Relaxed surfaces of Cu2CdGeS4 (Pmn21)

Miller indices refer to the conventional cell with roughly a = 7.7 Å, b = 6.6 Å, c = 6.3 Å. A slab's termination, or an adsorbate's site, needn't be the most stable one. Unless it was free, the lattice is the bulk crystal's, which may come from another functional.

A (010) slab with CO added as an adsorbate (1 C, 4 Cd, 8 Cu, 4 Ge, 1 O and 16 S atoms), relaxed in r2SCAN with the first 16 atoms held:
34
Lattice="6.2921 0 0 0 7.697 0 0 0 25.425" pbc="T T F"
S 0.891 1.776 5.897
S 0.891 5.921 5.897
Cu 2.985 1.886 6.603
Cu 2.985 5.811 6.603
S 4.136 0 6.728
Ge 0.108 0 6.983
Cd 0.14 3.848 7.14
S 3.858 3.848 7.235
S 0.648 0 9.187
Cd 3.201 0 9.151
Ge 3.224 3.848 9.406
S 0.984 3.848 9.547
Cu 0.056 1.91 10.329
Cu 0.056 5.787 10.329
S 4.059 2.053 10.449
S 4.059 5.644 10.449
S 0.917 1.772 12.475
S 0.914 5.904 12.474
Cu 3.206 1.936 12.597
Cu 3.201 5.761 12.594
S 4.13 7.694 13.383
Ge 0.077 7.684 13.539
Cd 0.057 3.842 13.729
S 3.8 3.854 13.732
S 0.697 0.003 15.709
Cd 3.279 0.008 15.781
Ge 3.275 3.873 15.933
S 1.002 3.918 16.115
Cu 6.172 2.017 16.294
S 4.061 2.09 17.002
S 4.042 5.638 17.038
Cu 0.057 5.833 17.045
C 0.687 6.164 18.736
O 1.052 6.323 19.797

A (010) slab with CO added as an adsorbate (1 C, 4 Cd, 8 Cu, 4 Ge, 1 O and 16 S atoms), relaxed in HSE06+D4 with the first 16 atoms held:
34
Lattice="6.2921 0 0 0 7.697 0 0 0 25.425" pbc="T T F"
S 0.891 1.776 5.897
S 0.891 5.921 5.897
Cu 2.985 1.886 6.603
Cu 2.985 5.811 6.603
S 4.136 0 6.728
Ge 0.108 0 6.983
Cd 0.14 3.848 7.14
S 3.858 3.848 7.235
S 0.648 0 9.187
Cd 3.201 0 9.151
Ge 3.224 3.848 9.406
S 0.984 3.848 9.547
Cu 0.056 1.91 10.329
Cu 0.056 5.787 10.329
S 4.059 2.053 10.449
S 4.059 5.644 10.449
S 0.907 1.772 12.487
S 0.911 5.916 12.479
Cu 3.202 1.934 12.602
Cu 3.203 5.762 12.599
S 4.161 7.694 13.373
Ge 0.084 7.687 13.521
Cd 0.056 3.856 13.687
S 3.823 3.852 13.727
Cd 3.272 0.003 15.732
S 0.711 7.691 15.658
Ge 3.269 3.865 15.892
S 1.017 3.908 16.039
Cu 6.164 2.003 16.272
S 4.029 2.085 16.96
S 4.013 5.633 16.984
Cu 0.036 5.81 16.952
C 0.714 6.175 18.664
O 1.111 6.379 19.697

A (010) slab with H added as an adsorbate (4 Cd, 8 Cu, 4 Ge, 1 H and 16 S atoms), relaxed in RPBE with the first 22 atoms held:
33
Lattice="6.4268 0 0 0 7.8692 0 0 0 25.7008" pbc="T T F"
S 0.915 1.809 5.907
S 0.915 6.061 5.907
Cu 3.052 1.927 6.598
Cu 3.052 5.943 6.598
S 4.224 0 6.765
Ge 0.116 0 7.023
Cd 0.15 3.935 7.153
S 3.938 3.935 7.265
Cd 3.264 0 9.231
S 0.661 0 9.275
Ge 3.288 3.935 9.485
S 0.997 3.935 9.619
Cu 0.062 1.96 10.446
Cu 0.062 5.91 10.446
S 4.139 2.102 10.556
S 4.139 5.767 10.556
S 0.926 1.833 12.645
S 0.926 6.036 12.645
Cu 3.275 1.975 12.755
Cu 3.275 5.894 12.755
S 4.21 0 13.581
Ge 0.075 0 13.716
S 3.88 3.945 13.907
Cd 0.009 3.96 14.002
Cd 3.092 0.962 15.652
S 0.665 0.101 15.963
S 0.936 4.026 16.439
Ge 3.371 4.358 16.354
Cu 6.147 2.097 16.669
Cu 6.337 5.966 16.944
S 4.068 2.356 17.438
H 3.93 7.081 18.011
S 4.563 5.911 18.28

A (010) slab with H added as an adsorbate (4 Cd, 8 Cu, 4 Ge, 1 H and 16 S atoms, net moment 1 μB), relaxed in RPBE with the first 22 atoms held:
33
Lattice="6.4268 0 0 0 7.8692 0 0 0 25.7008" pbc="T T F"
S 0.915 1.809 5.907
S 0.915 6.061 5.907
Cu 3.052 1.927 6.598
Cu 3.052 5.943 6.598
S 4.224 0 6.765
Ge 0.116 0 7.023
Cd 0.15 3.935 7.153
S 3.938 3.935 7.265
Cd 3.264 0 9.231
S 0.661 0 9.275
Ge 3.288 3.935 9.485
S 0.997 3.935 9.619
Cu 0.062 1.96 10.446
Cu 0.062 5.91 10.446
S 4.139 2.102 10.556
S 4.139 5.767 10.556
S 0.926 1.833 12.645
S 0.926 6.036 12.645
Cu 3.275 1.975 12.755
Cu 3.275 5.894 12.755
S 4.21 0 13.581
Ge 0.075 0 13.716
S 3.881 3.944 13.907
Cd 0.017 3.954 14.005
Cd 3.117 0.905 15.681
S 0.67 0.107 15.965
Ge 3.376 4.34 16.333
S 0.944 4.066 16.45
Cu 6.192 2.118 16.657
Cu 6.327 6.014 16.947
S 4.091 2.36 17.416
H 3.885 7.028 18.059
S 4.546 5.862 18.278

A (010) slab with H added as an adsorbate (4 Cd, 8 Cu, 4 Ge, 1 H and 16 S atoms, net moment 1 μB), relaxed in RPBE with the first 22 atoms held:
33
Lattice="6.4268 0 0 0 7.8692 0 0 0 25.7008" pbc="T T F"
S 0.915 1.809 5.907
S 0.915 6.061 5.907
Cu 3.052 1.927 6.598
Cu 3.052 5.943 6.598
S 4.224 0 6.765
Ge 0.116 0 7.023
Cd 0.15 3.935 7.153
S 3.938 3.935 7.265
Cd 3.264 0 9.231
S 0.661 0 9.275
Ge 3.288 3.935 9.485
S 0.997 3.935 9.619
Cu 0.062 1.96 10.446
Cu 0.062 5.91 10.446
S 4.139 2.102 10.556
S 4.139 5.767 10.556
S 0.926 1.833 12.645
S 0.926 6.036 12.645
Cu 3.275 1.975 12.755
Cu 3.275 5.894 12.755
S 4.21 0 13.581
Ge 0.075 0 13.716
S 3.883 3.934 13.926
Cd 0.055 3.929 13.956
S 0.717 7.865 15.936
Cd 3.354 0.012 16.062
Ge 3.356 3.945 16.185
S 1.033 3.932 16.39
Cu 6.297 5.85 16.59
Cu 0.01 1.929 17.105
S 4.159 2.133 17.278
S 4.153 5.752 17.291
H 0.957 1.547 18.246

A (010) slab with H added as an adsorbate (4 Cd, 8 Cu, 4 Ge, 1 H and 16 S atoms), relaxed in RPBE with the first 22 atoms held:
33
Lattice="6.4268 0 0 0 7.8692 0 0 0 25.7008" pbc="T T F"
S 0.915 1.809 5.907
S 0.915 6.061 5.907
Cu 3.052 1.927 6.598
Cu 3.052 5.943 6.598
S 4.224 0 6.765
Ge 0.116 0 7.023
Cd 0.15 3.935 7.153
S 3.938 3.935 7.265
Cd 3.264 0 9.231
S 0.661 0 9.275
Ge 3.288 3.935 9.485
S 0.997 3.935 9.619
Cu 0.062 1.96 10.446
Cu 0.062 5.91 10.446
S 4.139 2.102 10.556
S 4.139 5.767 10.556
S 0.926 1.833 12.645
S 0.926 6.036 12.645
Cu 3.275 1.975 12.755
Cu 3.275 5.894 12.755
S 4.21 0 13.581
Ge 0.075 0 13.716
S 3.844 3.946 13.826
Cd 6.413 3.923 13.939
S 0.76 7.779 15.937
Ge 3.342 3.602 16.127
Cd 3.44 7.737 16.143
S 0.903 3.828 16.362
Cu 6.176 5.802 16.554
Cu 6.257 1.923 16.873
S 4.075 5.503 17.248
S 4.465 1.278 18.09
H 4.999 0.178 18.693

A (010) slab with H added as an adsorbate (4 Cd, 8 Cu, 4 Ge, 1 H and 16 S atoms), relaxed in RPBE with the first 22 atoms held:
33
Lattice="6.4268 0 0 0 7.8692 0 0 0 25.7008" pbc="T T F"
S 0.915 1.809 5.907
S 0.915 6.061 5.907
Cu 3.052 1.927 6.598
Cu 3.052 5.943 6.598
S 4.224 0 6.765
Ge 0.116 0 7.023
Cd 0.15 3.935 7.153
S 3.938 3.935 7.265
Cd 3.264 0 9.231
S 0.661 0 9.275
Ge 3.288 3.935 9.485
S 0.997 3.935 9.619
Cu 0.062 1.96 10.446
Cu 0.062 5.91 10.446
S 4.139 2.102 10.556
S 4.139 5.767 10.556
S 0.926 1.833 12.645
S 0.926 6.036 12.645
Cu 3.275 1.975 12.755
Cu 3.275 5.894 12.755
S 4.21 0 13.581
Ge 0.075 0 13.716
S 3.849 3.925 13.809
Cd 6.417 3.946 13.936
S 0.764 0.078 15.936
Ge 3.331 4.282 16.091
Cd 3.435 0.124 16.158
S 0.9 4.012 16.361
Cu 6.156 2.037 16.56
Cu 6.286 5.91 16.902
S 4.06 2.398 17.231
S 4.679 6.826 18.171
H 3.863 5.79 18.477

A (010) slab (4 Cd, 8 Cu, 4 Ge and 16 S atoms), relaxed in RPBE with the first 22 atoms held:
32
Lattice="6.4268 0 0 0 7.8692 0 0 0 25.7008" pbc="T T F"
S 0.915 1.809 5.907
S 0.915 6.061 5.907
Cu 3.052 1.927 6.598
Cu 3.052 5.943 6.598
S 4.224 0 6.765
Ge 0.116 0 7.023
Cd 0.15 3.935 7.153
S 3.938 3.935 7.265
Cd 3.264 0 9.231
S 0.661 0 9.275
Ge 3.288 3.935 9.485
S 0.997 3.935 9.619
Cu 0.062 1.96 10.446
Cu 0.062 5.91 10.446
S 4.139 2.102 10.556
S 4.139 5.767 10.556
S 0.926 1.833 12.645
S 0.926 6.036 12.645
Cu 3.275 1.975 12.755
Cu 3.275 5.894 12.755
S 4.21 0 13.581
Ge 0.075 0 13.716
S 3.877 3.935 13.927
Cd 0.053 3.933 13.971
S 0.724 0.002 15.935
Cd 3.36 7.865 16.046
Ge 3.33 3.933 16.179
S 1.01 3.937 16.436
Cu 6.264 2.009 16.606
Cu 6.262 5.865 16.602
S 4.126 2.124 17.294
S 4.126 5.742 17.295

A (110) slab (6 Cd, 12 Cu, 6 Ge and 24 S atoms), relaxed in r2SCAN+rVV10:
48
Lattice="6.2706 0 0 0 10.0515 0 0 0 28.3402" pbc="T T F"
S 3.723 0.252 7.122
S 0.954 7.768 7.633
Cd 6.071 9.94 7.765
Cu 3.055 8.399 8.087
S 3.956 3.685 8.342
Ge 3.228 1.671 8.794
S 0.967 1.756 8.903
Cu 6.037 3.622 8.997
S 4.143 7.032 9.434
Ge 0.116 7.165 9.609
S 0.99 5.155 10.001
Cu 3.288 4.995 10.065
Cu 0.038 0.769 10.748
S 4.034 0.942 10.778
S 0.662 8.639 11.224
Cd 3.204 8.62 11.205
Cd 0.073 4.345 12.24
S 3.814 4.357 12.192
S 0.919 1.968 12.534
Cu 3.186 2.175 12.518
Cu 0.063 7.89 13.304
S 4.058 7.837 13.471
Ge 3.224 5.79 13.819
S 0.989 5.921 13.981
S 4.124 1.208 14.359
Ge 0.089 1.339 14.521
S 0.923 9.343 14.869
Cu 3.198 9.29 15.036
Cu 0.051 4.953 15.822
S 4.054 5.161 15.806
S 0.679 2.772 16.149
Cd 3.208 2.784 16.101
S 3.797 8.541 17.116
Cd 0.069 8.561 17.135
S 0.899 6.187 17.563
Cu 3.173 6.359 17.592
S 4.126 1.973 18.339
Cu 0.153 2.133 18.275
Ge 3.252 10.015 18.731
S 1.008 0.097 18.906
Cu 2.902 3.506 19.343
S 4.102 5.373 19.437
Ge 0.093 5.457 19.546
S 0.821 3.443 19.998
Cu 6.19 8.781 20.253
Cd 2.936 7.24 20.575
S 4.089 9.412 20.707
S 0.587 6.876 21.218

A (010) slab (4 Cd, 8 Cu, 4 Ge and 16 S atoms), relaxed in r2SCAN+rVV10:
32
Lattice="6.2706 0 0 0 7.6655 0 0 0 25.3724" pbc="T T F"
S 0.883 1.774 7.132
S 0.883 5.891 7.132
Cu 2.968 1.88 7.852
Cu 2.968 5.785 7.852
S 4.117 0 7.963
Ge 0.106 0 8.219
Cd 0.143 3.833 8.392
S 3.849 3.833 8.477
S 0.649 0 10.418
Cd 3.194 0 10.381
Ge 3.217 3.833 10.642
S 0.982 3.833 10.788
Cu 0.055 1.899 11.554
Cu 0.055 5.767 11.554
S 4.05 2.04 11.682
S 4.05 5.625 11.682
S 0.915 1.792 13.691
S 0.915 5.873 13.691
Cu 3.191 1.934 13.818
Cu 3.191 5.731 13.818
S 4.117 0 14.584
Ge 0.081 0 14.731
Cd 0.059 3.833 14.991
S 3.784 3.833 14.955
S 0.714 0 16.896
Cd 3.279 0 16.98
Ge 3.241 3.833 17.153
S 0.982 3.833 17.409
Cu 6.103 1.952 17.52
Cu 6.103 5.713 17.52
S 4.018 2.059 18.241
S 4.018 5.607 18.241

A (101) slab (12 Cd, 24 Cu, 12 Ge and 48 S atoms), relaxed in r2SCAN+rVV10 with the first 36 atoms held:
96
Lattice="9.9035 0 0 0 13.0037 0 0 0 28.9406" pbc="T T F"
Cd 1.959 2.225 12.044
Cd 6.911 4.276 12.044
Cd 1.959 8.727 12.044
Cd 6.911 10.778 12.044
S 6.332 1.917 12.752
S 1.38 4.585 12.752
S 6.332 8.419 12.752
S 1.38 11.087 12.752
Cu 8.407 1.121 13.252
Cu 3.455 5.381 13.252
Cu 8.407 7.623 13.252
Cu 3.455 11.882 13.252
S 3.017 1.006 14.01
S 7.968 5.496 14.01
S 3.017 7.508 14.01
S 7.968 11.998 14.01
Ge 4.915 2.096 14.484
Ge 9.866 4.406 14.484
Ge 4.915 8.598 14.484
Ge 9.866 10.908 14.484
S 9.497 2.239 14.935
S 4.545 4.263 14.935
S 9.497 8.741 14.935
S 4.545 10.765 14.935
Cu 1.46 1.121 15.67
Cu 6.411 5.381 15.67
Cu 1.46 7.623 15.67
Cu 6.411 11.882 15.67
S 5.755 1.006 16.25
S 0.803 5.496 16.25
S 5.755 7.508 16.25
S 0.803 11.998 16.25
Cd 7.892 2.225 16.897
Cd 2.941 4.276 16.897
Cd 7.892 8.727 16.897
Cd 2.941 10.778 16.897
S 0.144 7.733 7.779
S 5.095 11.772 7.779
S 0.4 2.424 7.852
S 5.351 4.078 7.852
Cd 5.059 1.431 7.97
Cd 0.107 5.071 7.97
Cu 2.077 1.265 8.874
Cu 7.029 5.237 8.874
Cu 2.042 7.928 8.878
Cu 6.994 11.578 8.878
S 6.759 7.452 8.986
S 1.807 12.054 8.986
S 7.214 0.866 9.205
S 2.262 5.636 9.205
Ge 8.717 8.301 9.51
Ge 3.765 11.205 9.51
Ge 8.986 2.127 9.62
Ge 4.035 4.375 9.62
S 3.584 8.971 9.997
S 8.535 10.534 9.997
S 3.639 2.209 10.171
S 8.59 4.293 10.171
Cu 5.611 1.015 10.836
Cu 0.659 5.487 10.836
Cu 5.413 7.686 10.79
Cu 0.461 11.82 10.79
S 9.759 0.992 11.406
S 4.807 5.51 11.406
S 9.686 7.503 11.396
S 4.734 12.003 11.396
S 2.42 8.413 17.611
S 7.372 11.092 17.611
S 2.355 1.913 17.667
S 7.307 4.589 17.667
Cu 4.555 1.308 18.207
Cu 9.507 5.194 18.207
Cu 4.545 7.779 18.175
Cu 9.496 11.726 18.175
S 8.948 0.93 18.726
S 3.997 5.571 18.726
S 9.088 7.405 18.739
S 4.136 12.101 18.739
Ge 0.91 2.063 19.412
Ge 5.861 4.439 19.412
Ge 1.04 8.482 19.387
Ge 5.991 11.023 19.387
Cu 7.022 1.095 19.923
Cu 2.071 5.407 19.923
S 5.652 8.87 19.879
S 0.7 10.635 19.879
S 5.296 2.419 20.044
S 0.344 4.083 20.044
Cu 7.334 7.392 20.026
Cu 2.382 12.114 20.026
Cd 4.207 7.054 21.073
Cd 9.159 12.451 21.073
S 1.432 0.763 21.193
S 6.384 5.739 21.193
S 1.747 7.341 21.178
S 6.699 12.165 21.178

A (011) slab (6 Cd, 12 Cu, 6 Ge and 24 S atoms), relaxed in r2SCAN+rVV10 with the first 18 atoms held:
48
Lattice="7.6655 0 0 0 9.033 0 0 0 27.9206" pbc="T T F"
Cu 1.923 6.07 11.704
Cu 5.742 6.07 11.704
S 0 2.057 12.069
Cu 1.91 0.827 12.404
Cu 5.756 0.827 12.404
S 3.833 2.043 12.518
S 3.833 5.69 12.92
S 0 6.14 12.923
Cd 0 3.807 13.902
Ge 3.833 3.726 14.005
S 1.769 8.93 14.502
S 5.897 8.93 14.502
Cd 3.833 7.46 14.735
Ge 0 7.565 14.658
S 2.064 3.521 15.363
S 5.602 3.521 15.363
Cu 1.923 1.39 16.217
Cu 5.742 1.39 16.217
S 0.002 6.982 7.244
S 3.831 6.578 8.065
Cu 1.913 1.504 8.242
S 4.003 1.159 8.317
S 7.498 1.906 8.335
Cu 6.122 5.93 8.342
Cu 1.542 5.931 8.351
Cd 7.649 8.481 9.232
Ge 3.851 8.262 9.475
Cd 3.836 2.936 10.114
Ge 7.644 3.189 10.132
S 1.797 4.513 10.053
S 5.844 4.526 10.055
S 2.05 8.205 10.839
S 5.635 8.199 10.852
S 7.651 6.409 16.587
Cu 1.896 5.156 16.996
Cu 5.718 5.199 16.958
S 3.798 6.438 17.058
S 3.841 0.989 17.347
S 0.005 1.487 17.356
Cd 0.091 8.211 18.438
Ge 3.767 8.131 18.621
Cd 3.593 3.028 18.77
S 5.856 4.045 18.974
S 1.592 4.351 19.116
Ge 0.056 2.659 19.389
Cu 5.845 6.051 19.64
S 2.075 8.114 19.946
S 5.61 8.147 19.904

A (113) slab (12 Cd, 24 Cu, 12 Ge and 48 S atoms), relaxed in r2SCAN+rVV10 with the first 37 atoms held:
96
Lattice="10.0515 0 0 2.5657 16.1429 0 0 0 25.7654" pbc="T T F"
Cu 7.86 1.588 10.74
S 9.128 3.502 10.871
Cu 3.475 8.942 11.042
S 5.68 2.178 11.156
S 2.523 11.008 11.177
Ge 4.279 0.429 11.26
S 9.11 10.16 11.467
Cd 9.895 7.741 11.561
Cu 3.307 15.438 11.706
S 5.654 8.827 11.755
S 2.224 1.042 11.908
Cu 6.387 6.666 12.002
Cd 9.851 14.371 12.169
S 8.812 0.242 12.313
Ge 2.85 5.555 12.502
S 2.206 7.7 12.504
Cu 6.22 13.161 12.666
S 7.488 15.076 12.797
Cu 9.321 4.373 12.968
S 8.369 6.439 13.103
S 4.04 13.752 13.082
Ge 2.639 12.003 13.186
S 4.904 5.591 13.393
Cd 5.689 3.172 13.487
Cu 9.153 10.869 13.632
S 1.448 4.258 13.681
S 10.636 12.615 13.834
Cu 2.182 2.097 13.928
Cd 5.645 9.802 14.095
S 7.171 11.816 14.239
Ge 8.696 0.986 14.428
S 8.052 3.131 14.43
Cu 2.014 8.592 14.592
S 3.282 10.507 14.723
Cu 7.681 15.947 14.894
S 4.163 1.87 15.029
S 9.886 9.183 15.008
S 8.277 3.925 7.288
S 3.93 11.279 7.313
S 3.945 3.016 7.569
Cu 9.779 2.309 7.798
S 10.412 10.318 7.827
S 1.923 1.844 7.856
Ge 2.455 9.936 7.976
Cd 5.924 1.553 8.154
Ge 11.338 14.588 8.169
Cu 9.086 8.686 8.448
S 7.019 9.519 8.43
S 8.265 0.761 8.605
Cu 4.819 16.035 8.751
S 3.112 8.028 8.893
Cd 5.608 7.574 8.955
Ge 8.374 4.852 9.221
S 9.685 6.718 9.181
S 6.986 15.666 9.203
Cu 1.755 6.351 9.403
Cu 4.777 3.713 9.546
S 3.248 14.744 9.531
Cd 4.044 12.393 9.602
Cu 7.893 13.685 9.728
S 10.059 13.428 9.825
S 6.306 5.438 9.975
Cu 10.634 11.18 9.955
Cd 1.378 2.719 10.187
S 2.911 4.774 10.409
Ge 7.06 10.169 10.571
S 6.392 12.301 10.583
Ge 8.519 7.391 15.171
S 0.718 0.938 15.277
Cu 4.868 6.147 15.614
Cd 3.729 14.517 15.553
S 9.885 15.811 15.629
S 6.379 7.932 15.661
Cu 10.672 13.599 15.941
Cd 1.396 5.239 16.113
S 2.958 7.247 16.131
S 6.262 14.594 16.112
Ge 7.046 12.509 16.399
Cu 7.912 3.945 16.647
S 9.107 5.974 16.722
Cu 0.643 2.287 17.028
S 5.737 4.62 16.996
Cd 10.384 10.67 17.013
Cu 3.47 11.267 17.047
Ge 4.301 2.945 17.059
Cu 5.837 9.431 17.135
S 2.449 13.295 17.199
S 9.036 12.729 17.345
Cu 6.899 15.939 17.604
Cd 7.27 1.217 17.66
S 2.289 3.567 17.782
S 5.679 11.463 17.787
Ge 3.717 8.503 17.922
S 8.963 2.805 18.276
S 2.181 10.005 18.498
S 4.978 1.505 18.673

A (013) slab (12 Cd, 24 Cu, 12 Ge and 48 S atoms), relaxed in r2SCAN+rVV10 with the first 36 atoms held:
96
Lattice="7.6655 0 0 0 20.4887 0 0 0 26.1828" pbc="T T F"
S 2.064 2.191 11.033
S 5.602 2.191 11.033
Cu 1.91 9.185 11.17
Cu 5.756 9.185 11.17
S 0 10.437 11.411
S 3.833 10.227 11.808
Cd 0 17.39 11.838
S 3.833 19.513 11.786
Ge 3.833 17.272 11.894
S 0 19.916 11.987
Cd 3.833 6.003 12.205
Ge 0 6.132 12.182
S 1.769 7.425 12.644
S 5.897 7.425 12.644
Cu 1.923 14.2 12.851
Cu 5.742 14.2 12.851
S 2.064 16.489 13.023
S 5.602 16.489 13.023
Cu 1.91 2.996 13.16
Cu 5.756 2.996 13.16
S 0 4.247 13.401
S 3.833 4.037 13.798
Cd 0 11.2 13.828
S 3.833 13.323 13.776
Ge 3.833 11.082 13.884
S 0 13.726 13.977
Cd 3.833 20.302 14.195
Ge 0 20.43 14.172
S 1.769 1.235 14.634
S 5.897 1.235 14.634
Cu 1.923 8.01 14.841
Cu 5.742 8.01 14.841
S 2.064 10.3 15.013
S 5.602 10.3 15.013
Cu 1.91 17.294 15.15
Cu 5.756 17.294 15.15
S 0 2.581 7.241
Ge 3.833 9.12 7.359
S 3.833 11.339 7.56
Cu 1.721 1.335 7.727
Cu 5.945 1.335 7.727
Ge 0 18.348 7.68
S 3.833 2.161 7.76
S 0 11.955 7.994
Cd 0 9.533 8.361
S 1.655 19.783 8.634
S 6.011 19.783 8.634
Cd 3.833 18.722 8.702
S 2.13 8.46 9.004
S 5.535 8.46 9.004
Cu 1.992 6.331 9.412
Cu 5.673 6.331 9.412
S 0 16.666 9.387
Cd 0 2.951 9.689
Ge 3.833 2.897 9.844
S 3.833 5.177 9.757
Cu 1.797 15.468 9.775
Cu 5.868 15.468 9.775
S 3.833 16.431 9.775
Cd 3.833 11.974 9.888
S 0 5.524 10.013
Ge 0 12.329 10.117
S 1.845 13.479 10.707
S 5.82 13.479 10.707
Cu 1.907 20.388 10.834
Cu 5.759 20.388 10.834
S 0 18.575 15.428
S 3.833 7.109 15.669
S 3.833 18.365 15.81
Ge 3.833 4.839 15.919
Cd 0 4.924 15.874
S 0 7.546 15.909
Ge 0 14.087 16.2
Cd 3.833 13.738 16.333
S 1.82 15.374 16.471
S 5.846 15.374 16.471
Cu 1.907 1.84 16.895
Cu 5.758 1.84 16.895
S 2.079 4.191 17.071
S 5.586 4.191 17.071
Cu 1.969 11.188 17.199
Cu 5.697 11.188 17.199
S 0 12.329 17.503
Cd 3.833 8.485 17.735
S 3.833 1.085 17.804
Cu 1.725 16.905 17.932
Cu 5.94 16.905 17.932
Ge 3.833 19.361 17.896
Cd 0 19.615 17.877
S 0 1.565 17.995
Ge 0 8.215 18.038
S 3.833 12.031 18.077
S 1.734 9.39 18.689
S 5.931 9.39 18.689
S 2.068 18.648 19.095
S 5.598 18.648 19.095

A (013) slab (12 Cd, 24 Cu, 12 Ge and 48 S atoms), relaxed in r2SCAN+rVV10 with the first 36 atoms held:
96
Lattice="7.6655 0 0 0 20.4887 0 0 0 26.1828" pbc="T T F"
S 2.064 2.191 11.033
S 5.602 2.191 11.033
Cu 1.91 9.185 11.17
Cu 5.756 9.185 11.17
S 0 10.437 11.411
S 3.833 10.227 11.808
Cd 0 17.39 11.838
S 3.833 19.513 11.786
Ge 3.833 17.272 11.894
S 0 19.916 11.987
Cd 3.833 6.003 12.205
Ge 0 6.132 12.182
S 1.769 7.425 12.644
S 5.897 7.425 12.644
Cu 1.923 14.2 12.851
Cu 5.742 14.2 12.851
S 2.064 16.489 13.023
S 5.602 16.489 13.023
Cu 1.91 2.996 13.16
Cu 5.756 2.996 13.16
S 0 4.247 13.401
S 3.833 4.037 13.798
Cd 0 11.2 13.828
S 3.833 13.323 13.776
Ge 3.833 11.082 13.884
S 0 13.726 13.977
Cd 3.833 20.302 14.195
Ge 0 20.43 14.172
S 1.769 1.235 14.634
S 5.897 1.235 14.634
Cu 1.923 8.01 14.841
Cu 5.742 8.01 14.841
S 2.064 10.3 15.013
S 5.602 10.3 15.013
Cu 1.91 17.294 15.15
Cu 5.756 17.294 15.15
S 0 2.427 7.216
Ge 3.833 9.133 7.456
S 3.833 11.342 7.572
Cu 1.797 1.336 7.726
Cu 5.868 1.336 7.726
Ge 0 18.373 7.672
S 3.833 2.204 7.773
S 0 11.982 7.995
Cd 0 9.563 8.345
S 1.664 19.79 8.629
S 6.001 19.79 8.629
Cd 3.833 18.714 8.7
S 2.111 8.454 9.005
S 5.554 8.454 9.005
Cu 1.979 6.322 9.419
Cu 5.686 6.322 9.419
S 0 16.685 9.382
Cd 0 2.923 9.649
S 3.833 5.188 9.757
Cu 1.791 15.476 9.773
Cu 5.875 15.476 9.773
S 3.833 16.431 9.775
Ge 3.833 2.914 9.863
Cd 3.833 11.99 9.904
S 0 5.496 10.018
Ge 0 12.333 10.12
S 1.843 13.49 10.707
S 5.823 13.49 10.707
Cu 1.908 20.39 10.829
Cu 5.757 20.39 10.829
S 0 18.575 15.429
S 3.833 7.108 15.668
S 3.833 18.363 15.804
Ge 3.833 4.839 15.921
Cd 0 4.923 15.873
S 0 7.541 15.907
Ge 0 14.084 16.202
Cd 3.833 13.73 16.342
S 1.82 15.372 16.472
S 5.845 15.372 16.472
Cu 1.905 1.842 16.889
Cu 5.76 1.842 16.889
S 2.079 4.192 17.071
S 5.586 4.192 17.071
Cu 1.963 11.182 17.202
Cu 5.703 11.182 17.202
S 0 12.321 17.493
Cd 3.833 8.486 17.737
S 3.833 1.086 17.778
Cu 1.722 16.91 17.926
Cu 5.944 16.91 17.926
Ge 3.833 19.367 17.886
Cd 0 19.634 17.871
S 0 1.586 17.979
Ge 0 8.19 18.05
S 3.833 12.009 18.07
S 1.732 9.384 18.684
S 5.934 9.384 18.684
S 2.066 18.657 19.085
S 5.6 18.657 19.085

A (012) slab (8 Cd, 16 Cu, 8 Ge and 32 S atoms), relaxed in r2SCAN+rVV10 with the first 23 atoms held:
64
Lattice="7.6655 0 0 0 14.4367 0 0 0 25.6764" pbc="T T F"
S 3.833 11.337 11.051
S 0 11.763 11.194
Cd 0 9.241 11.395
Ge 3.833 9.132 11.467
Cu 1.91 1.023 11.864
Cu 5.756 1.023 11.864
S 0 2.295 11.93
S 3.833 2.142 12.353
S 2.064 8.512 12.693
S 5.602 8.512 12.693
Cu 1.923 6.221 12.838
Cu 5.742 6.221 12.838
Cd 3.833 12.45 13.328
Ge 0 12.574 13.288
S 1.769 13.919 13.567
S 5.897 13.919 13.567
S 3.833 5.48 13.875
S 0 5.907 14.018
Cd 0 3.384 14.219
Ge 3.833 3.275 14.291
Cu 1.91 9.603 14.688
Cu 5.756 9.603 14.688
S 0 10.876 14.755
Ge 0.001 9.885 7.279
S 1.664 11.389 7.831
S 5.995 11.381 7.826
S 4.014 2.647 8.06
Cu 1.925 2.947 8.147
Cd 3.828 10.31 8.089
Ge 3.868 0.286 8.22
S 7.501 3.245 8.349
Cd 0.011 0.789 9.095
S 0.001 8.244 9.052
S 3.829 8.102 9.442
Cu 1.808 7.13 9.59
Cu 5.854 7.139 9.584
S 5.524 14.347 9.886
S 2.176 14.359 9.882
Cu 1.89 12.102 9.968
Cu 5.777 12.086 9.965
Cd 3.844 3.681 10.317
Ge 7.646 4.018 10.446
S 1.822 5.264 10.766
S 5.824 5.278 10.774
S 3.834 10.746 15.156
S 2.055 2.612 15.495
S 5.607 2.617 15.501
Cu 1.883 0.244 15.739
Cu 5.762 0.231 15.745
Ge 0.07 6.701 16.138
S 5.822 7.877 16.245
Cd 3.666 6.434 16.348
S 1.743 8.086 16.438
S 3.818 14.129 16.676
S 7.656 0.196 16.831
Cu 5.691 4.146 17.142
Cd 0.101 12.166 17.13
Cu 1.963 4.108 17.161
Ge 3.78 11.938 17.158
Cu 5.891 9.597 17.476
S 0.001 5.008 17.578
S 3.827 4.641 18.081
S 2.092 11.28 18.32
S 5.608 11.487 18.39

A (001) slab (4 Cd, 8 Cu, 4 Ge and 16 S atoms), relaxed in r2SCAN+rVV10 with the first 16 atoms held:
32
Lattice="6.5019 0 0 0 7.6655 0 0 0 24.7124" pbc="T T F"
Cu 5.381 1.91 10.325
Cd 2.225 3.833 10.337
Cu 5.381 5.756 10.325
Ge 2.096 0 10.355
S 4.263 0 10.938
S 1.006 1.769 11.19
S 1.006 5.897 11.19
S 4.585 3.833 11.252
Cd 4.276 0 13.472
Cu 1.121 1.923 13.461
Ge 4.406 3.833 13.49
Cu 1.121 5.742 13.461
S 2.239 3.833 14.073
S 5.496 2.064 14.325
S 5.496 5.602 14.325
S 1.917 0 14.387
Ge 4.453 3.833 6.667
Cd 4.458 0 7.753
Cu 1.129 2.039 7.778
S 2.361 3.833 7.766
Cu 1.129 5.627 7.778
S 5.46 2.178 8.028
S 5.46 5.488 8.028
S 1.964 0 8.083
Ge 2.115 0 16.67
Cu 5.373 1.908 16.683
Cd 2.296 3.833 16.737
Cu 5.373 5.758 16.683
S 4.279 0 17.259
S 1.037 1.761 17.473
S 4.649 3.833 17.494
S 1.037 5.904 17.473
